Relaxed point defects in Sr3Sn5 (Cmcm)

Each is one defect in a periodic cell, named by the atoms that it adds and removes. Nearby atoms may have rearranged, and its site needn't be the most stable one. Unless it was free, the lattice is the bulk crystal's, which may come from another functional.

One interstitial C atom (CSn40Sr24), relaxed in r2SCAN with the lattice free:
65
Lattice="10.6681 8.7261 0 -10.6888 8.7524 0 0.0104 -8.7393 10.9113" pbc="T T T"
Sr -2.177 4.414 0.008
Sr 3.166 8.718 0.031
Sr -3.149 8.77 0.033
Sr 2.178 13.038 0
Sn -5.344 11.515 0.547
Sn -0.002 7.141 0.582
Sn 5.347 11.443 0.61
Sn -0.015 15.818 0.555
Sr 0.002 1.308 2.679
Sn 3.236 2.534 2.652
Sn -3.212 2.565 2.723
Sn -0.01 4.778 2.741
Sr -5.333 5.69 2.698
Sr 5.346 5.677 2.718
Sn -8.575 6.931 2.685
Sn -2.108 6.921 2.723
Sn 2.103 6.918 2.731
Sn 8.571 6.908 2.693
Sn -5.336 9.17 2.715
Sn 5.342 9.156 2.701
Sr -0.008 10.047 2.737
Sn -3.223 11.305 2.693
Sn -0.021 13.517 2.675
Sn 3.225 11.273 2.764
Sn 0.008 -1.598 4.834
Sn 5.357 2.704 4.806
Sn -5.333 2.776 4.869
Sn -0.005 7.079 4.861
Sr -3.138 0.031 5.383
Sr 3.177 -0.021 5.385
Sr 2.189 4.299 5.416
Sr -8.534 4.416 5.435
Sr 8.501 4.401 5.408
Sr -2.118 4.362 5.512
Sr -3.192 8.747 5.45
Sr 3.167 8.741 5.482
Sn -0.022 1.618 5.992
Sn -5.358 6.028 6.019
Sn -0.034 10.441 6.045
Sn 5.336 6.112 6.071
Sn -0.013 -4.749 8.164
Sn -3.19 -2.566 8.164
Sn 3.223 -2.497 8.164
Sr -0.007 -1.305 8.164
Sn -5.135 -0.318 8.164
Sn 5.306 -0.338 8.164
Sn 2.206 1.725 8.164
Sn -2.079 1.772 8.164
Sn -8.554 1.899 8.164
Sn 8.492 1.891 8.164
Sr -5.31 3.125 8.164
Sr 5.17 3.195 8.164
C 2.403 3.939 8.164
Sn 0.144 4.111 8.164
Sn 3.092 6.102 8.164
Sn -3.262 6.236 8.164
Sr -0.07 7.555 8.164
Sn -0.013 -7.037 10.282
Sn 5.331 -2.724 10.308
Sn -5.332 -2.615 10.256
Sn -0.022 1.618 10.335
Sr -7.501 0.015 10.845
Sr -2.118 4.362 10.816
Sr 2.155 -4.337 10.892
Sr 7.496 -0.005 10.877
